Relaxed structures: Pnma Nb2C(100) on Fd-3m LaNi2(111)

3 cells of Nb2C(100) on 2 of LaNi2(111), with [001] along [10-1]; the film is strained by +3.6% and −3.8% in the plane and −0.1% along its normal. The learned potential PET-MAD placed the film on the substrate, for up to three pairs of terminations. DFT then relaxed up to 6 Å on each side of the interface, with the rest of the substrate held and the rest of the film rigid, and the same atoms of each slab alone.

The interface (18 C, 12 La, 36 Nb and 24 Ni atoms), relaxed in r2SCAN+rVV10:
90
Lattice="5.1454 0 0 0 8.9122 0 0 0 43.2" pbc="T T F"
La 0.014 0.01 7.486
La 2.586 4.466 7.486
Ni 1.276 2.239 9.011
Ni 3.886 2.237 9.011
Ni 0.013 4.435 9.013
Ni 1.313 6.693 9.011
Ni 3.849 6.695 9.011
Ni 2.586 8.891 9.013
La 2.579 4.451 10.595
La 0.007 8.907 10.595
Ni 0.005 2.968 11.105
Ni 2.578 7.424 11.105
La 2.575 1.481 11.609
La 0.002 5.937 11.609
Ni 0 1.485 13.173
Ni 1.286 3.713 13.173
Ni 3.859 3.713 13.173
Ni 2.573 5.941 13.173
Ni 1.286 8.169 13.173
Ni 3.859 8.169 13.173
La 2.568 1.703 14.72
La 5.133 5.849 14.7
Ni 2.58 4.422 15.146
Ni 5.13 0.05 15.376
La 2.549 7.691 15.821
La 5.137 2.825 16.833
Ni 1.37 5.397 16.933
Ni 3.765 5.394 16.988
Ni 2.554 2.776 17.199
Ni 5.095 7.465 17.576
Ni 3.82 0.697 17.825
Ni 1.202 0.733 17.875
Ni 0.072 5.285 18.79
La 2.502 7.623 19.147
La 2.637 4.356 19.337
Ni 2.48 1.623 19.838
Nb 5.015 0.396 20.552
Nb 0.02 3.307 20.832
Nb 5.128 6.29 20.89
C 3.741 1.82 21.402
C 3.786 7.803 21.487
C 3.848 4.784 21.624
Nb 2.434 0.337 22.29
Nb 2.498 3.275 22.408
Nb 2.506 6.262 22.395
Nb 5.043 1.816 23.427
Nb 5.059 7.781 23.425
Nb 5.08 4.78 23.494
C 1.243 0.339 24.248
C 1.25 3.287 24.289
C 1.246 6.288 24.284
Nb 2.547 1.811 25.123
Nb 2.55 7.769 25.122
Nb 2.558 4.795 25.151
Nb 0.054 0.332 26.154
Nb 0.054 3.303 26.154
Nb 0.054 6.273 26.154
C 1.357 1.822 27.016
C 1.357 4.792 27.016
C 1.357 7.763 27.016
Nb 2.665 0.336 27.886
Nb 2.665 3.306 27.886
Nb 2.665 6.277 27.886
Nb 0.094 1.825 28.896
Nb 0.094 4.795 28.896
Nb 0.094 7.766 28.896
C 3.933 0.336 29.767
C 3.933 3.307 29.767
C 3.933 6.277 29.767
Nb 2.629 1.812 30.628
Nb 2.629 4.782 30.628
Nb 2.629 7.753 30.628
Nb 0.005 0.331 31.635
Nb 0.005 3.301 31.635
Nb 0.005 6.272 31.635
C 3.853 1.816 32.473
C 3.853 4.787 32.473
C 3.853 7.757 32.473
Nb 2.523 0.329 33.303
Nb 2.523 3.3 33.303
Nb 2.523 6.27 33.303
Nb 5.035 1.815 34.393
Nb 5.035 4.786 34.393
Nb 5.035 7.757 34.393
C 1.185 0.331 35.246
C 1.185 3.301 35.246
C 1.185 6.272 35.246
Nb 2.503 1.815 35.815
Nb 2.503 4.786 35.815
Nb 2.503 7.756 35.815

The strained slab of Pnma Nb2C(100) alone (18 C and 36 Nb atoms), relaxed in r2SCAN+rVV10:
54
Lattice="5.1454 0 0 0 8.9122 0 0 0 28" pbc="T T F"
Nb 5.055 0.348 6.49
Nb 5.055 3.319 6.49
Nb 5.055 6.29 6.49
C 3.736 1.834 7.085
C 3.736 4.804 7.085
C 3.736 7.775 7.085
Nb 2.463 0.348 7.952
Nb 2.463 3.319 7.952
Nb 2.463 6.29 7.952
Nb 5.044 1.834 9.056
Nb 5.044 4.804 9.056
Nb 5.044 7.775 9.056
C 1.241 0.348 9.878
C 1.241 3.319 9.878
C 1.241 6.29 9.878
Nb 2.539 1.834 10.739
Nb 2.539 4.805 10.739
Nb 2.539 7.776 10.739
Nb 0.05 0.346 11.763
Nb 0.05 3.317 11.763
Nb 0.05 6.288 11.763
C 1.353 1.836 12.625
C 1.353 4.807 12.625
C 1.353 7.778 12.625
Nb 2.66 0.35 13.495
Nb 2.66 3.321 13.495
Nb 2.66 6.292 13.495
Nb 0.09 1.839 14.504
Nb 0.09 4.81 14.504
Nb 0.09 7.781 14.504
C 3.929 0.35 15.376
C 3.929 3.321 15.376
C 3.929 6.292 15.376
Nb 2.625 1.826 16.237
Nb 2.625 4.797 16.237
Nb 2.625 7.768 16.237
Nb 0.001 0.345 17.244
Nb 0.001 3.316 17.244
Nb 0.001 6.287 17.244
C 3.848 1.83 18.082
C 3.848 4.801 18.082
C 3.848 7.772 18.082
Nb 2.518 0.343 18.912
Nb 2.518 3.314 18.912
Nb 2.518 6.285 18.912
Nb 5.031 1.83 20.002
Nb 5.031 4.801 20.002
Nb 5.031 7.771 20.002
C 1.181 0.345 20.855
C 1.181 3.316 20.855
C 1.181 6.287 20.855
Nb 2.498 1.829 21.424
Nb 2.498 4.8 21.424
Nb 2.498 7.771 21.424

The interface (18 C, 12 La, 36 Nb and 24 Ni atoms), relaxed in r2SCAN+rVV10:
90
Lattice="5.1454 0 0 0 8.9122 0 0 0 43.2" pbc="T T F"
La 0.014 0.01 7.386
La 2.586 4.466 7.386
Ni 1.276 2.239 8.911
Ni 3.886 2.237 8.912
Ni 0.013 4.435 8.913
Ni 1.313 6.693 8.912
Ni 3.849 6.695 8.911
Ni 2.586 8.891 8.913
La 2.579 4.451 10.495
La 0.007 8.907 10.495
Ni 0.005 2.968 11.005
Ni 2.578 7.424 11.005
La 2.575 1.481 11.509
La 0.002 5.937 11.509
Ni 0 1.485 13.073
Ni 1.286 3.713 13.073
Ni 3.859 3.713 13.073
Ni 2.573 5.941 13.073
Ni 1.286 8.169 13.073
Ni 3.859 8.169 13.073
La 2.548 1.525 14.642
La 0.019 5.884 14.626
Ni 5.14 0.011 15.038
Ni 2.555 4.427 15.246
La 5.119 3.018 15.885
La 2.612 7.382 15.855
Ni 3.894 0.782 17.035
Ni 0.086 7.374 16.956
Ni 1.197 0.717 17.066
Ni 3.678 5.314 17.414
Ni 2.427 2.992 17.492
Ni 1.266 5.219 17.473
Ni 2.284 7.1 18.684
Ni 2.52 0.881 18.906
La 4.764 3.443 19.089
La 4.885 8.039 19.367
Nb 2.028 5.396 20.694
Nb 2.119 2.335 20.848
Nb 2.271 8.336 21.017
C 0.787 3.868 21.516
C 0.849 0.873 21.646
C 0.837 6.828 21.621
Nb 4.652 2.336 22.419
Nb 4.62 5.355 22.352
Nb 4.729 8.308 22.578
Nb 1.967 3.863 23.487
Nb 2.058 0.898 23.593
Nb 2.03 6.802 23.552
C 0.657 2.383 24.336
C 0.633 5.328 24.314
C 0.719 8.302 24.399
Nb 4.529 0.888 25.241
Nb 4.481 3.852 25.182
Nb 4.517 6.808 25.226
Nb 1.935 2.368 26.242
Nb 1.935 5.338 26.242
Nb 1.935 8.309 26.242
C 3.243 0.878 27.111
C 3.243 3.849 27.111
C 3.243 6.82 27.111
Nb 4.546 2.358 27.972
Nb 4.546 5.329 27.972
Nb 4.546 8.299 27.972
Nb 2.031 0.859 28.969
Nb 2.031 3.83 28.969
Nb 2.031 6.801 28.969
C 3.334 2.34 29.831
C 3.334 5.311 29.831
C 3.334 8.282 29.831
Nb 4.641 0.855 30.701
Nb 4.641 3.826 30.701
Nb 4.641 6.797 30.701
Nb 2.068 2.34 31.712
Nb 2.068 5.311 31.712
Nb 2.068 8.282 31.712
C 0.77 0.855 32.581
C 0.77 3.826 32.581
C 0.77 6.796 32.581
Nb 4.547 2.34 33.373
Nb 4.547 5.311 33.373
Nb 4.547 8.281 33.373
Nb 1.906 0.857 34.462
Nb 1.906 3.827 34.462
Nb 1.906 6.798 34.462
C 0.64 2.341 35.329
C 0.64 5.312 35.329
C 0.64 8.283 35.329
Nb 4.451 0.855 35.901
Nb 4.451 3.826 35.901
Nb 4.451 6.797 35.901

The strained slab of Pnma Nb2C(100) alone (18 C and 36 Nb atoms), relaxed in r2SCAN+rVV10:
54
Lattice="5.1454 0 0 0 8.9122 0 0 0 28" pbc="T T F"
Nb 2.175 2.353 6.518
Nb 2.175 5.324 6.518
Nb 2.175 8.295 6.518
C 0.848 0.868 7.089
C 0.848 3.838 7.089
C 0.848 6.809 7.089
Nb 4.723 2.353 7.979
Nb 4.723 5.323 7.979
Nb 4.723 8.294 7.979
Nb 2.056 0.868 9.073
Nb 2.056 3.839 9.073
Nb 2.056 6.809 9.073
C 0.692 2.353 9.886
C 0.692 5.323 9.886
C 0.692 8.294 9.886
Nb 4.53 0.866 10.746
Nb 4.53 3.837 10.746
Nb 4.53 6.808 10.746
Nb 1.957 2.354 11.771
Nb 1.957 5.325 11.771
Nb 1.957 8.296 11.771
C 3.264 0.865 12.64
C 3.264 3.836 12.64
C 3.264 6.807 12.64
Nb 4.568 2.345 13.5
Nb 4.568 5.315 13.5
Nb 4.568 8.286 13.5
Nb 2.052 0.846 14.497
Nb 2.052 3.817 14.497
Nb 2.052 6.787 14.497
C 3.356 2.327 15.359
C 3.356 5.298 15.359
C 3.356 8.268 15.359
Nb 4.663 0.842 16.23
Nb 4.663 3.813 16.23
Nb 4.663 6.784 16.23
Nb 2.09 2.327 17.241
Nb 2.09 5.298 17.241
Nb 2.09 8.268 17.241
C 0.791 0.842 18.109
C 0.791 3.812 18.109
C 0.791 6.783 18.109
Nb 4.568 2.327 18.901
Nb 4.568 5.297 18.901
Nb 4.568 8.268 18.901
Nb 1.927 0.843 19.99
Nb 1.927 3.814 19.99
Nb 1.927 6.785 19.99
C 0.661 2.328 20.857
C 0.661 5.299 20.857
C 0.661 8.269 20.857
Nb 4.472 0.842 21.43
Nb 4.472 3.813 21.43
Nb 4.472 6.784 21.43

The interface (18 C, 12 La, 36 Nb and 24 Ni atoms), relaxed in r2SCAN+rVV10:
90
Lattice="5.1454 0 0 0 8.9122 0 0 0 43.2" pbc="T T F"
La 2.577 1.48 7.614
La 0.004 5.936 7.614
Ni 0.01 2.978 7.691
Ni 2.583 7.434 7.691
Ni 0.005 1.422 9.447
Ni 3.808 3.738 9.45
Ni 2.578 5.878 9.447
Ni 1.235 8.194 9.45
Ni 1.344 3.739 9.452
Ni 3.916 8.195 9.452
La 2.579 1.477 10.906
La 0.006 5.933 10.906
Ni 2.577 4.452 11.54
Ni 0.004 8.908 11.54
La 0.004 2.964 11.991
La 2.577 7.42 11.991
Ni 1.286 0.743 13.572
Ni 3.859 0.743 13.572
Ni 2.573 2.971 13.572
Ni 1.286 5.199 13.572
Ni 3.859 5.199 13.572
Ni 0 7.427 13.572
La 5.127 3.007 15.119
La 2.559 7.456 15.139
Ni 5.099 5.956 15.623
Ni 2.62 1.504 15.675
La 5.097 0.05 16.238
La 2.542 4.474 16.226
Ni 1.271 2.134 17.599
Ni 1.221 6.725 17.566
Ni 4.74 4.587 17.788
Ni 2.87 0.103 17.93
Ni 3.853 2.322 18.043
Ni 3.805 6.723 17.96
La 1.598 4.394 19.237
La 0.766 8.837 19.284
Nb 3.565 7.303 20.442
Nb 3.569 1.43 20.466
Nb 3.979 4.35 20.731
C 2.366 8.817 21.346
C 2.478 2.913 21.364
C 2.499 5.811 21.366
Nb 1.125 1.458 22.182
Nb 1.127 7.26 22.177
Nb 1.2 4.365 22.354
Nb 3.744 8.819 23.203
Nb 3.745 2.871 23.299
Nb 3.742 5.855 23.297
C 5.057 1.38 24.101
C 5.058 7.345 24.098
C 5.054 4.364 24.157
Nb 1.225 8.819 24.948
Nb 1.226 2.864 24.992
Nb 1.226 5.864 24.991
Nb 3.867 1.391 25.991
Nb 3.867 4.361 25.991
Nb 3.867 7.332 25.991
C 0.025 2.88 26.853
C 0.025 5.851 26.853
C 0.025 8.822 26.853
Nb 1.332 1.394 27.723
Nb 1.332 4.365 27.723
Nb 1.332 7.336 27.723
Nb 3.907 2.884 28.732
Nb 3.907 5.854 28.732
Nb 3.907 8.825 28.732
C 2.601 1.395 29.603
C 2.601 4.365 29.603
C 2.601 7.336 29.603
Nb 1.297 2.87 30.465
Nb 1.297 5.841 30.465
Nb 1.297 8.812 30.465
Nb 3.818 1.389 31.472
Nb 3.818 4.36 31.472
Nb 3.818 7.331 31.472
C 2.52 2.874 32.31
C 2.52 5.845 32.31
C 2.52 8.816 32.31
Nb 1.19 1.387 33.14
Nb 1.19 4.358 33.14
Nb 1.19 7.329 33.14
Nb 3.703 2.874 34.23
Nb 3.703 5.845 34.23
Nb 3.703 8.815 34.23
C 4.998 1.389 35.083
C 4.998 4.36 35.083
C 4.998 7.331 35.083
Nb 1.17 2.874 35.651
Nb 1.17 5.844 35.651
Nb 1.17 8.815 35.651
